Relaxed surfaces of Nd2InTe (R-3m)

Miller indices refer to the conventional cell with roughly a = 4.4 Å, c = 23.9 Å. A slab's termination, or an adsorbate's site, needn't be the most stable one. Unless it was free, the lattice is the bulk crystal's, which may come from another functional.

A (10-14) slab (5 In, 10 Nd and 5 Te atoms), relaxed in r2SCAN:
20
Lattice="4.3233 0 0 0 9.4542 0 0 0 28.261" pbc="T T F"
Te 2.162 8.235 7.6
In 2.162 3.525 7.691
Nd 0 1.121 7.857
Nd 0 5.904 7.983
Te 0 0.916 10.914
Nd 2.162 3.295 10.943
Nd 2.162 8.028 10.887
In 0 5.7 11.155
Nd 0 0.426 14.021
Te 2.162 2.75 14.13
In 2.162 7.477 14.13
Nd 0 5.075 14.24
In 0 9.254 17.106
Nd 2.162 2.205 17.318
Te 0 4.585 17.347
Nd 2.162 6.926 17.374
Nd 0 9.05 20.278
Nd 0 4.379 20.403
In 2.162 1.975 20.57
Te 2.162 6.72 20.661

A (10-11) slab (8 In, 16 Nd and 8 Te atoms), relaxed in r2SCAN:
32
Lattice="4.3233 0 0 0 16.2502 0 0 0 30.3186" pbc="T T F"
Nd 2.162 2.735 8.6
In 0 0.585 9.008
Nd 0 9.912 9.019
Te 0 4.871 9.224
Te 2.162 12.096 9.516
Nd 2.162 6.669 10.582
Nd 0 14.117 10.57
In 2.162 0.423 11.063
In 0 8.657 11.724
Nd 0 2.817 12.014
Nd 2.162 10.775 12.593
Te 2.162 4.949 13.184
Te 0 12.963 13.444
Nd 2.162 15.262 14.044
Nd 0 7.018 14.41
In 0 1.22 14.868
In 2.162 9.206 15.451
Nd 2.162 3.407 15.908
Nd 0 11.413 16.274
Te 2.162 13.712 16.875
Te 0 5.477 17.134
Nd 0 15.901 17.725
Nd 2.162 7.609 18.305
In 2.162 1.769 18.595
In 0 10.003 19.255
Nd 0 3.756 19.737
Nd 2.162 12.559 19.749
Te 0 14.58 20.802
Te 2.162 5.554 21.095
Nd 2.162 0.514 21.299
In 2.162 9.84 21.311
Nd 0 7.691 21.718
